Relaxed structures: P213 CoSi(111) on P-3m1 La2O2S(0001)

3 cells of CoSi(111) on 7 of La2O2S(0001), with [1-21] along [5-4-10]; the film is strained by −0.2% and −0.2% in the plane and +0.3% along its normal. The learned potential PET-MAD placed the film on the substrate, for up to three pairs of terminations. DFT then relaxed up to 6 Å on each side of the interface, with the rest of the substrate held and the rest of the film rigid, and the same atoms of each slab alone.

The interface (60 Co, 42 La, 42 O, 21 S and 60 Si atoms), relaxed in r2SCAN+rVV10:
225
Lattice="-2.0212 10.5025 0 -8.0848 -7.0017 0 0 0 46.08" pbc="T T F"
O -8.09 -4.671 6.767
O -6.069 -1.17 6.767
O -2.026 -1.17 6.767
O -8.09 2.33 6.767
O -4.048 2.33 6.767
O -6.069 5.831 6.767
O -2.026 5.831 6.767
La -8.091 -2.337 7.335
La -4.048 -2.337 7.335
La -6.07 1.164 7.335
La -2.027 1.164 7.335
La -8.091 4.665 7.335
La -4.048 4.665 7.335
La -2.027 8.166 7.335
S -6.069 -3.5 9.303
S -8.09 0 9.303
S -4.047 0 9.303
S -0.005 0.001 9.303
S -6.069 3.501 9.303
S -2.026 3.501 9.303
S -4.047 7.002 9.303
La -8.092 -4.671 11.26
La -6.071 -1.17 11.26
La -2.028 -1.17 11.26
La -8.092 2.331 11.26
La -4.049 2.331 11.26
La -6.071 5.832 11.26
La -2.028 5.832 11.26
O -8.085 -2.334 11.892
O -4.042 -2.334 11.892
O -6.064 1.167 11.892
O -2.021 1.167 11.892
O -8.085 4.668 11.892
O -4.042 4.668 11.892
O -2.021 8.169 11.892
O -8.085 -4.668 13.672
O -6.064 -1.167 13.672
O -2.021 -1.167 13.672
O -8.085 2.334 13.672
O -4.042 2.334 13.672
O -6.064 5.835 13.672
O -2.021 5.835 13.672
La -8.085 -2.334 14.307
La -4.042 -2.334 14.307
La -6.064 1.167 14.307
La -2.021 1.167 14.307
La -8.085 4.668 14.307
La -4.042 4.668 14.307
La -2.021 8.169 14.307
S -6.064 -3.501 16.248
S -8.085 0 16.248
S -4.042 0 16.248
S 0 0 16.248
S -6.064 3.501 16.248
S -2.021 3.501 16.248
S -4.042 7.002 16.248
La -8.085 -4.668 18.189
La -6.064 -1.167 18.189
La -2.021 -1.167 18.189
La -8.085 2.334 18.189
La -4.042 2.334 18.189
La -6.064 5.835 18.189
La -2.021 5.835 18.189
O -8.085 -2.334 18.823
O -4.042 -2.334 18.823
O -6.064 1.167 18.823
O -2.021 1.167 18.823
O -8.085 4.668 18.823
O -4.042 4.668 18.823
O -2.021 8.169 18.823
O -8.085 -4.668 20.604
O -6.064 -1.167 20.604
O -2.021 -1.167 20.604
O -8.085 2.334 20.604
O -4.042 2.334 20.604
O -6.064 5.835 20.604
O -2.021 5.835 20.604
La -8.089 -2.342 21.239
La -4.042 -2.333 21.242
La -6.062 1.153 21.233
La -2.026 1.175 21.239
La -8.073 4.677 21.233
La -4.033 4.669 21.239
La -2.034 8.174 21.233
S -8.137 -0.058 23.136
S -0.026 0.076 23.136
S -5.986 3.487 23.135
S -5.972 -3.459 23.233
S -4.054 -0.098 23.233
S -2.021 3.502 23.153
S -4.123 7.063 23.233
La -8.084 2.336 24.901
La -7.952 -4.546 25.085
La -4.003 2.163 25.084
La -2.191 5.891 25.085
La -6.254 -1.147 25.234
La -1.912 -1.009 25.234
La -5.983 5.665 25.233
O -6.266 1.067 25.644
O -7.892 4.544 25.644
O -2.008 8.401 25.643
O -8.405 -2.178 25.727
O -1.727 1.369 25.727
O -4.018 4.317 25.726
O -4.043 -2.332 26.258
Co -7.024 1.144 27.529
Co -9.646 2.019 27.528
Co -7.579 3.851 27.53
Co -1.198 2.172 27.591
Co -3.585 3.46 27.589
Co -1.278 4.882 27.59
Co -5.436 -2.577 27.668
Co -3.558 -0.999 27.669
Co -5.15 7.087 27.671
Si -7.576 -6.159 28.206
Si -7.528 -3.367 28.182
Si -9.065 0.025 28.205
Si -3.198 1.211 28.183
Si -5.589 2.646 28.206
Si -3.419 5.671 28.183
Si -5.464 -0.186 28.301
Si -7.209 5.869 28.301
Si -3.493 8.333 28.298
Co -7.349 -1.2 28.983
Co -1.412 -0.031 28.983
Co -5.388 4.747 28.983
Si -8.084 2.337 29.166
Si -2.022 3.505 29.212
Si -4.042 -2.331 29.411
Co -8.306 -4.859 29.997
Co -6.265 1.028 30.046
Co -4.101 2.625 29.999
Co -7.862 4.569 30.045
Co -1.743 5.744 29.998
Co -2.045 8.416 30.045
Co -6.117 -3.256 30.057
Co -3.807 -0.07 30.057
Co -4.223 6.837 30.057
Si -8.135 -2.572 30.785
Si -2.058 -1.38 30.818
Si -5.858 -1.087 30.818
Si -8.243 0.158 30.79
Si -2.206 1.336 30.784
Si -6.119 3.292 30.79
Si -9.895 3.563 30.789
Si -3.808 4.747 30.785
Si -6.234 5.978 30.818
Co -8.085 2.338 31.512
Co -2.021 3.504 31.512
Co -4.042 -2.33 31.601
Si -6.753 -4.679 31.748
Si -4.721 1.192 31.748
Si -2.674 6.999 31.748
Co -6.519 -2.435 32.565
Co -8.957 -1.311 32.553
Co -2.896 -0.133 32.565
Co -6.765 0.251 32.562
Co -0.703 1.418 32.552
Co -4.488 3.407 32.552
Co -6.938 4.524 32.563
Co -4.734 6.081 32.564
Co -2.467 9.24 32.562
Si -4.757 -3.721 33.339
Si -8.544 -3.421 33.339
Si -4.89 -1.014 33.338
Si -8.799 0.947 33.339
Si -2.736 2.114 33.339
Si -6.523 2.414 33.339
Si -8.932 3.654 33.338
Si -2.869 4.821 33.338
Si -4.502 8.249 33.339
Co -6.737 -4.663 34.047
Co -4.716 1.171 34.047
Co -2.695 7.006 34.047
Si -7.412 -1.163 34.28
Si -1.348 0.004 34.28
Si -5.391 4.672 34.28
Co -5.584 -2.484 35.084
Co -3.406 -0.918 35.085
Co -7.181 1.079 35.085
Co -9.626 2.184 35.084
Co -1.117 2.246 35.085
Co -3.562 3.351 35.084
Co -7.448 3.75 35.085
Co -1.385 4.917 35.085
Co -5.16 6.914 35.085
Si -7.452 -6.056 35.858
Si -7.587 -3.346 35.859
Si -5.431 -0.221 35.858
Si -9.215 0.082 35.86
Si -3.151 1.249 35.86
Si -5.566 2.488 35.859
Si -3.409 5.614 35.858
Si -7.194 5.917 35.86
Si -3.544 8.323 35.859
Co -7.409 -1.163 36.552
Co -1.346 0.004 36.552
Co -5.388 4.672 36.552
Si -4.042 -2.329 36.782
Si -8.085 2.339 36.782
Si -2.021 3.506 36.782
Co -8.24 -4.863 37.623
Co -6.16 -3.259 37.625
Co -3.789 -0.028 37.626
Co -6.219 0.971 37.623
Co -4.139 2.575 37.625
Co -7.831 4.64 37.626
Co -1.768 5.807 37.626
Co -4.197 6.806 37.623
Co -2.118 8.41 37.625
Si -8.163 -2.555 38.437
Si -2.099 -1.388 38.437
Si -5.822 -1.115 38.433
Si -8.242 0.188 38.434
Si -2.178 1.355 38.434
Si -6.141 3.28 38.437
Si -9.865 3.553 38.433
Si -3.801 4.72 38.433
Si -6.221 6.023 38.434
Co -4.04 -2.33 38.909
Co -8.082 2.338 38.909
Co -2.019 3.505 38.909
Si -6.745 -4.657 39.381
Si -4.724 1.177 39.381
Si -2.703 7.012 39.381

The strained slab of P213 CoSi(111) alone (60 Co and 60 Si atoms), relaxed in r2SCAN+rVV10:
120
Lattice="-2.0212 10.5025 0 -8.0848 -7.0017 0 0 0 25.6" pbc="T T F"
Co -5.489 -2.498 6.94
Co -3.465 -0.989 6.939
Co -7.213 1.171 6.939
Co -9.532 2.169 6.941
Co -1.15 2.338 6.939
Co -3.468 3.336 6.941
Co -7.507 3.679 6.939
Co -1.443 4.846 6.939
Co -5.192 7.005 6.939
Si -7.513 -6.037 7.36
Si -7.539 -3.303 7.359
Si -5.492 -0.202 7.36
Si -9.2 0.021 7.36
Si -3.137 1.188 7.359
Si -5.518 2.531 7.359
Si -3.47 5.633 7.36
Si -7.179 5.856 7.36
Si -3.497 8.366 7.359
Co -7.41 -1.162 8.21
Co -1.347 0.005 8.21
Co -5.389 4.673 8.21
Si -4.041 -2.328 8.571
Si -8.083 2.34 8.571
Si -2.02 3.507 8.571
Co -8.254 -4.855 9.288
Co -6.144 -3.25 9.288
Co -3.789 -0.045 9.287
Co -6.233 0.98 9.288
Co -4.123 2.585 9.288
Co -7.831 4.622 9.287
Co -1.767 5.789 9.287
Co -4.211 6.814 9.288
Co -2.102 8.42 9.288
Si -8.138 -2.545 10.034
Si -2.075 -1.378 10.034
Si -5.848 -1.1 10.034
Si -8.245 0.162 10.034
Si -2.181 1.329 10.033
Si -6.117 3.29 10.034
Si -9.89 3.568 10.034
Si -3.827 4.735 10.034
Si -6.223 5.997 10.034
Co -4.041 -2.328 10.801
Co -8.084 2.34 10.801
Co -2.02 3.507 10.801
Si -6.736 -4.662 10.998
Si -4.715 1.173 10.998
Si -2.693 7.007 10.998
Co -6.51 -2.427 11.814
Co -8.955 -1.307 11.814
Co -2.892 -0.14 11.814
Co -6.764 0.25 11.813
Co -0.7 1.417 11.813
Co -4.489 3.408 11.814
Co -6.934 4.528 11.814
Co -4.743 6.085 11.813
Co -2.467 9.243 11.814
Si -4.755 -3.719 12.59
Si -8.543 -3.418 12.59
Si -4.889 -1.012 12.589
Si -8.798 0.949 12.59
Si -2.734 2.116 12.59
Si -6.522 2.416 12.59
Si -8.931 3.656 12.589
Si -2.868 4.823 12.589
Si -4.5 8.251 12.59
Co -6.736 -4.661 13.298
Co -4.715 1.173 13.298
Co -2.693 7.008 13.298
Si -7.411 -1.161 13.531
Si -1.347 0.006 13.531
Si -5.389 4.674 13.531
Co -5.582 -2.482 14.335
Co -3.404 -0.916 14.336
Co -7.179 1.081 14.336
Co -9.625 2.186 14.335
Co -1.116 2.248 14.336
Co -3.561 3.353 14.335
Co -7.447 3.752 14.336
Co -1.383 4.919 14.336
Co -5.158 6.916 14.336
Si -7.45 -6.053 15.109
Si -7.585 -3.344 15.11
Si -5.429 -0.219 15.109
Si -9.214 0.084 15.111
Si -3.15 1.251 15.111
Si -5.564 2.49 15.11
Si -3.408 5.616 15.109
Si -7.192 5.919 15.111
Si -3.543 8.325 15.11
Co -7.408 -1.161 15.803
Co -1.344 0.006 15.803
Co -5.387 4.674 15.803
Si -4.041 -2.327 16.033
Si -8.084 2.341 16.033
Si -2.02 3.508 16.033
Co -8.239 -4.861 16.874
Co -6.159 -3.257 16.877
Co -3.787 -0.026 16.877
Co -6.217 0.974 16.874
Co -4.138 2.578 16.877
Co -7.83 4.642 16.877
Co -1.766 5.809 16.877
Co -4.196 6.808 16.874
Co -2.117 8.412 16.877
Si -8.161 -2.553 17.689
Si -2.098 -1.385 17.689
Si -5.821 -1.113 17.684
Si -8.241 0.19 17.685
Si -2.177 1.357 17.685
Si -6.14 3.282 17.689
Si -9.864 3.555 17.684
Si -3.8 4.722 17.684
Si -6.219 6.025 17.685
Co -4.038 -2.328 18.161
Co -8.081 2.34 18.161
Co -2.017 3.507 18.161
Si -6.744 -4.655 18.632
Si -4.723 1.179 18.632
Si -2.701 7.014 18.632

The interface (60 Co, 42 La, 42 O, 21 S and 60 Si atoms), relaxed in r2SCAN+rVV10:
225
Lattice="-2.0212 10.5025 0 -8.0848 -7.0017 0 0 0 46.08" pbc="T T F"
O -8.09 -4.671 6.768
O -6.069 -1.17 6.768
O -2.026 -1.17 6.768
O -8.09 2.33 6.768
O -4.048 2.33 6.768
O -6.069 5.831 6.768
O -2.026 5.831 6.768
La -8.091 -2.337 7.337
La -4.048 -2.337 7.337
La -6.07 1.164 7.337
La -2.027 1.164 7.337
La -8.091 4.665 7.337
La -4.048 4.665 7.337
La -2.027 8.166 7.337
S -6.069 -3.5 9.304
S -8.09 0 9.304
S -4.047 0 9.304
S -0.005 0.001 9.304
S -6.069 3.501 9.304
S -2.026 3.501 9.304
S -4.047 7.002 9.304
La -8.092 -4.671 11.261
La -6.071 -1.17 11.261
La -2.028 -1.17 11.261
La -8.092 2.331 11.261
La -4.049 2.331 11.261
La -6.071 5.832 11.261
La -2.028 5.832 11.261
O -8.085 -2.334 11.893
O -4.042 -2.334 11.893
O -6.064 1.167 11.893
O -2.021 1.167 11.893
O -8.085 4.668 11.893
O -4.042 4.668 11.893
O -2.021 8.169 11.893
O -8.085 -4.668 13.673
O -6.064 -1.167 13.673
O -2.021 -1.167 13.673
O -8.085 2.334 13.673
O -4.042 2.334 13.673
O -6.064 5.835 13.673
O -2.021 5.835 13.673
La -8.085 -2.334 14.308
La -4.042 -2.334 14.308
La -6.064 1.167 14.308
La -2.021 1.167 14.308
La -8.085 4.668 14.308
La -4.042 4.668 14.308
La -2.021 8.169 14.308
S -6.064 -3.501 16.249
S -8.085 0 16.249
S -4.042 0 16.249
S 0 0 16.249
S -6.064 3.501 16.249
S -2.021 3.501 16.249
S -4.042 7.002 16.249
La -8.085 -4.668 18.19
La -6.064 -1.167 18.19
La -2.021 -1.167 18.19
La -8.085 2.334 18.19
La -4.042 2.334 18.19
La -6.064 5.835 18.19
La -2.021 5.835 18.19
O -8.085 -2.334 18.825
O -4.042 -2.334 18.825
O -6.064 1.167 18.825
O -2.021 1.167 18.825
O -8.085 4.668 18.825
O -4.042 4.668 18.825
O -2.021 8.169 18.825
O -8.085 -4.668 20.605
O -6.064 -1.167 20.605
O -2.021 -1.167 20.605
O -8.085 2.334 20.605
O -4.042 2.334 20.605
O -6.064 5.835 20.605
O -2.021 5.835 20.605
La -8.099 -2.319 21.242
La -4.01 -2.318 21.247
La -6.066 1.13 21.246
La -2.053 1.188 21.246
La -8.086 4.668 21.2
La -4.023 4.671 21.242
La -2.029 8.149 21.242
S -6.003 -3.403 23.11
S -0.12 0.006 23.11
S -6.013 3.395 23.109
S -8.109 -0.053 23.2
S -2.057 3.546 23.2
S -3.987 7.008 23.199
S -4.045 0 23.34
La -7.915 -4.578 24.898
La -8.255 2.437 24.895
La -6.074 5.64 24.892
O -8.087 4.667 25.234
La -6.064 -1.29 25.288
La -1.922 -1.102 25.288
La -4.156 2.391 25.287
La -2.025 5.833 25.367
O -3.813 -2.576 25.662
O -6.397 1.086 25.668
O -1.936 1.491 25.664
O -8.082 -2.361 25.755
O -4.074 4.674 25.754
O -2.007 8.187 25.753
Si -7.078 1.059 27.242
Si -1.614 2.081 27.241
Si -5.485 7.35 27.239
Co -8.311 -2.861 27.668
Co -9.546 1.236 27.663
Co -4.394 5.117 27.666
Co -5.619 -3.369 28.145
Co -0.352 0.321 28.144
Co -6.177 3.035 28.142
Co -2.154 -1.587 28.202
Co -6.371 -0.855 28.203
Co -3.628 2.43 28.202
Si -7.279 -4.83 28.526
Si -8.614 -0.673 28.549
Si -8.361 3.115 28.531
Si -2.347 4.284 28.546
Si -6.616 5.204 28.529
Si -3.21 6.882 28.546
Si -4.335 -1.5 28.761
Si -2.612 0.497 28.763
Si -5.205 0.99 28.762
Co -7.434 1.201 29.517
Co -1.315 2.325 29.517
Co -5.424 6.965 29.519
Si -6.863 -2.397 29.705
Si -4.717 3.629 29.705
Si -2.594 9.259 29.706
Co -0.969 4.751 30.398
Co -3.493 5.451 30.394
Co -1.626 7.288 30.396
Co -7.54 -6.249 30.496
Co -5.692 -4.362 30.497
Co -7.001 3.598 30.497
Co -2.94 -1.087 30.586
Co -5.548 -0.426 30.587
Co -3.668 1.5 30.587
Si -7.964 -4.16 31.275
Si -4.589 -2.487 31.266
Si -7.724 -0.377 31.255
Si -1.63 0.772 31.266
Si -5.932 1.703 31.267
Si -8.601 2.185 31.274
Si -2.538 3.363 31.254
Si -5.692 5.464 31.275
Si -3.913 7.505 31.254
Co -6.77 -2.334 31.982
Co -4.71 3.514 31.982
Co -2.696 9.309 31.982
Si -4.051 -0.005 32.245
Si -8.092 4.663 32.209
Si -2.03 5.831 32.176
Co -8.321 -5.752 33.039
Co -4.873 -3.933 33.039
Co -3.001 -1.997 33.039
Co -6.3 0.082 33.039
Co -8.915 0.735 33.039
Co -2.851 1.901 33.039
Co -7.044 2.671 33.039
Co -0.98 3.837 33.039
Co -4.279 5.917 33.039
Si -7.044 -3.873 33.808
Si -5.267 -1.83 33.808
Si -7.927 -1.311 33.807
Si -1.863 -0.144 33.807
Si -5.023 1.962 33.808
Si -9.309 2.838 33.808
Si -3.246 4.005 33.808
Si -5.905 4.524 33.807
Si -3.002 7.796 33.808
Co -4.051 -0.005 34.494
Co -8.093 4.662 34.494
Co -2.03 5.829 34.494
Si -7.42 1.164 34.752
Si -1.356 2.331 34.752
Si -5.398 6.998 34.752
Co -5.628 -3.411 35.543
Co -8.233 -2.768 35.543
Co -2.17 -1.601 35.543
Co -6.375 -0.835 35.542
Co -0.312 0.332 35.542
Co -9.671 1.257 35.543
Co -3.607 2.424 35.543
Co -6.212 3.067 35.543
Co -4.354 5 35.542
Si -7.247 -4.816 36.343
Si -4.351 -1.533 36.344
Si -8.643 -0.667 36.344
Si -2.58 0.5 36.344
Si -5.225 1.018 36.343
Si -8.393 3.135 36.344
Si -2.33 4.302 36.344
Si -6.622 5.168 36.344
Si -3.204 6.853 36.343
Co -7.419 1.161 37.01
Co -1.355 2.328 37.01
Co -5.398 6.996 37.01
Si -6.747 -2.338 37.25
Si -4.726 3.497 37.25
Si -2.705 9.332 37.25
Co -7.571 -6.231 38.057
Co -5.666 -4.345 38.057
Co -2.964 -1.106 38.058
Co -5.55 -0.397 38.057
Co -3.645 1.49 38.057
Co -7.006 3.561 38.058
Co -0.943 4.728 38.058
Co -3.528 5.438 38.057
Co -1.623 7.325 38.057
Si -7.899 -4.152 38.874
Si -4.602 -2.429 38.871
Si -7.742 -0.435 38.869
Si -1.679 0.732 38.869
Si -5.878 1.682 38.874
Si -8.644 2.239 38.871
Si -2.581 3.405 38.871
Si -5.721 5.4 38.869
Si -3.857 7.517 38.874
Co -6.746 -2.338 39.382
Co -4.725 3.496 39.382
Co -2.704 9.331 39.382

The strained slab of P213 CoSi(111) alone (60 Co and 60 Si atoms), relaxed in r2SCAN+rVV10:
120
Lattice="-2.0212 10.5025 0 -8.0848 -7.0017 0 0 0 25.6" pbc="T T F"
Si -7.423 1.156 6.681
Si -1.359 2.323 6.681
Si -5.402 6.991 6.681
Co -5.637 -3.364 7.557
Co -8.194 -2.792 7.56
Co -2.13 -1.625 7.56
Co -6.418 -0.866 7.555
Co -0.354 0.301 7.555
Co -9.68 1.303 7.557
Co -3.616 2.47 7.557
Co -6.173 3.043 7.56
Co -4.397 4.968 7.555
Si -7.27 -4.848 8.058
Si -4.319 -1.536 8.059
Si -8.662 -0.638 8.059
Si -2.599 0.529 8.059
Si -5.249 0.987 8.058
Si -8.361 3.131 8.059
Si -2.297 4.298 8.059
Si -6.641 5.197 8.059
Si -3.227 6.822 8.058
Co -7.426 1.16 8.982
Co -1.362 2.327 8.982
Co -5.405 6.995 8.982
Si -6.751 -2.34 9.218
Si -4.73 3.495 9.218
Si -2.709 9.33 9.218
Co -7.565 -6.245 9.958
Co -5.683 -4.351 9.959
Co -2.962 -1.093 9.963
Co -5.544 -0.41 9.958
Co -3.662 1.484 9.959
Co -7.005 3.574 9.963
Co -0.941 4.741 9.963
Co -3.523 5.425 9.958
Co -1.64 7.318 9.959
Si -7.959 -4.16 10.738
Si -4.572 -2.477 10.737
Si -7.723 -0.384 10.738
Si -1.659 0.783 10.738
Si -5.937 1.674 10.738
Si -8.614 2.191 10.737
Si -2.551 3.358 10.737
Si -5.702 5.451 10.738
Si -3.916 7.509 10.738
Co -6.753 -2.341 11.461
Co -4.731 3.494 11.461
Co -2.71 9.329 11.461
Si -4.057 -0.005 11.672
Si -8.1 4.663 11.672
Si -2.036 5.83 11.672
Co -4.878 -3.935 12.507
Co -3.007 -1.999 12.506
Co -6.305 0.081 12.507
Co -8.921 0.733 12.507
Co -0.242 1.248 12.507
Co -2.857 1.9 12.507
Co -7.049 2.669 12.506
Co -0.986 3.836 12.506
Co -4.284 5.916 12.507
Si -7.05 -3.874 13.275
Si -5.272 -1.831 13.275
Si -7.932 -1.312 13.274
Si -1.869 -0.145 13.274
Si -5.029 1.96 13.275
Si -9.315 2.837 13.275
Si -3.251 4.004 13.275
Si -5.911 4.522 13.274
Si -3.007 7.795 13.275
Co -4.056 -0.007 13.961
Co -8.099 4.661 13.961
Co -2.035 5.828 13.961
Si -7.425 1.162 14.219
Si -1.361 2.329 14.219
Si -5.404 6.997 14.219
Co -5.634 -3.413 15.01
Co -8.239 -2.77 15.011
Co -2.175 -1.603 15.011
Co -6.381 -0.836 15.01
Co -0.317 0.331 15.01
Co -3.613 2.422 15.01
Co -6.218 3.065 15.011
Co -4.36 4.999 15.01
Co -1.591 8.257 15.01
Si -7.252 -4.818 15.81
Si -4.356 -1.534 15.811
Si -8.649 -0.668 15.811
Si -2.585 0.499 15.811
Si -5.231 1.017 15.81
Si -8.399 3.133 15.811
Si -2.335 4.3 15.811
Si -6.628 5.167 15.811
Si -3.21 6.852 15.81
Co -7.424 1.16 16.477
Co -1.361 2.327 16.477
Co -5.403 6.995 16.477
Si -6.753 -2.339 16.717
Si -4.732 3.496 16.717
Si -2.71 9.33 16.717
Co -7.576 -6.233 17.524
Co -5.671 -4.346 17.524
Co -2.969 -1.108 17.525
Co -5.555 -0.398 17.524
Co -3.65 1.489 17.524
Co -7.012 3.56 17.525
Co -0.948 4.727 17.525
Co -3.534 5.436 17.524
Co -1.629 7.323 17.524
Si -7.904 -4.154 18.341
Si -4.608 -2.431 18.338
Si -7.748 -0.436 18.336
Si -1.685 0.731 18.336
Si -5.883 1.681 18.341
Si -8.65 2.237 18.338
Si -2.586 3.404 18.338
Si -5.727 5.398 18.336
Si -3.862 7.515 18.341
Co -6.752 -2.34 18.849
Co -4.731 3.495 18.849
Co -2.71 9.33 18.849
